Relaxed surfaces of ZrNTa (P4/nmm)

Miller indices refer to the conventional cell with roughly a = 3.3 Å, c = 15.9 Å. A slab's termination, or an adsorbate's site, needn't be the most stable one. Unless it was free, the lattice is the bulk crystal's, which may come from another functional.

A (001) slab (4 N, 4 Ta and 4 Zr atoms), relaxed in RPBE:
12
Lattice="3.3038 0 0 0 3.3038 0 0 0 28.7658" pbc="T T F"
N 0.826 0.826 7.479
Zr 2.478 2.478 7.643
N 2.478 2.478 9.738
Zr 0.826 0.826 9.868
Ta 2.478 2.478 11.92
Ta 0.826 0.826 13.553
Ta 2.478 2.478 15.212
Ta 0.826 0.826 16.846
Zr 2.478 2.478 18.898
N 0.826 0.826 19.028
Zr 0.826 0.826 21.123
N 2.478 2.478 21.287

A (001) slab with H added as an adsorbate (1 H, 16 N, 16 Ta and 16 Zr atoms), relaxed in RPBE with the first 24 atoms held:
49
Lattice="6.6076 0 0 0 6.6076 0 0 0 28.7658" pbc="T T F"
N 0.826 0.826 6.229
N 4.13 0.826 6.229
N 0.826 4.13 6.229
N 4.13 4.13 6.229
Zr 2.478 2.478 6.393
Zr 5.782 2.478 6.393
Zr 2.478 5.782 6.393
Zr 5.782 5.782 6.393
N 2.478 2.478 8.488
N 5.782 2.478 8.488
N 2.478 5.782 8.488
N 5.782 5.782 8.488
Zr 0.826 0.826 8.618
Zr 4.13 0.826 8.618
Zr 0.826 4.13 8.618
Zr 4.13 4.13 8.618
Ta 2.478 2.478 10.67
Ta 5.782 2.478 10.67
Ta 2.478 5.782 10.67
Ta 5.782 5.782 10.67
Ta 0.826 0.826 12.303
Ta 4.13 0.826 12.303
Ta 0.826 4.13 12.303
Ta 4.13 4.13 12.303
Ta 2.481 2.481 13.977
Ta 5.779 2.481 13.977
Ta 2.481 5.779 13.977
Ta 5.779 5.779 13.977
Ta 0.826 0.826 15.588
Ta 4.13 0.826 15.618
Ta 0.826 4.13 15.618
Ta 4.13 4.13 15.618
Zr 2.462 2.462 17.671
Zr 5.798 2.462 17.671
Zr 2.462 5.798 17.671
Zr 5.798 5.798 17.671
N 0.826 0.826 17.792
N 4.13 0.826 17.82
N 0.826 4.13 17.82
N 4.13 4.13 17.811
Zr 4.13 0.826 19.918
Zr 0.826 4.13 19.918
Zr 4.13 4.13 19.894
N 2.489 2.489 20.008
N 5.77 2.489 20.008
N 2.489 5.77 20.008
N 5.77 5.77 20.008
Zr 0.826 0.826 20.097
H 0.826 0.826 22.047

A (001) slab with H added as an adsorbate (1 H, 16 N, 16 Ta and 16 Zr atoms), relaxed in RPBE with the first 24 atoms held:
49
Lattice="6.6076 0 0 0 6.6076 0 0 0 28.7658" pbc="T T F"
N 0.826 0.826 6.229
N 4.13 0.826 6.229
N 0.826 4.13 6.229
N 4.13 4.13 6.229
Zr 2.478 2.478 6.393
Zr 5.782 2.478 6.393
Zr 2.478 5.782 6.393
Zr 5.782 5.782 6.393
N 2.478 2.478 8.488
N 5.782 2.478 8.488
N 2.478 5.782 8.488
N 5.782 5.782 8.488
Zr 0.826 0.826 8.618
Zr 4.13 0.826 8.618
Zr 0.826 4.13 8.618
Zr 4.13 4.13 8.618
Ta 2.478 2.478 10.67
Ta 5.782 2.478 10.67
Ta 2.478 5.782 10.67
Ta 5.782 5.782 10.67
Ta 0.826 0.826 12.303
Ta 4.13 0.826 12.303
Ta 0.826 4.13 12.303
Ta 4.13 4.13 12.303
Ta 2.475 2.478 13.977
Ta 5.784 2.478 13.977
Ta 2.478 5.782 13.98
Ta 5.782 5.782 13.98
Ta 0.826 0.827 15.613
Ta 4.13 0.837 15.605
Ta 0.826 4.128 15.613
Ta 4.13 4.119 15.605
Zr 2.474 5.782 17.64
Zr 5.786 5.782 17.64
Zr 2.448 2.478 17.677
Zr 5.811 2.478 17.677
N 4.13 0.836 17.792
N 4.13 4.12 17.792
N 0.826 0.831 17.86
N 0.826 4.125 17.86
Zr 4.13 0.82 19.874
Zr 4.13 4.135 19.874
N 2.573 5.782 19.887
N 5.686 5.782 19.887
Zr 0.826 0.757 20.02
Zr 0.826 4.199 20.02
N 2.473 2.478 20.057
N 5.787 2.478 20.057
H 0.826 5.782 21.607
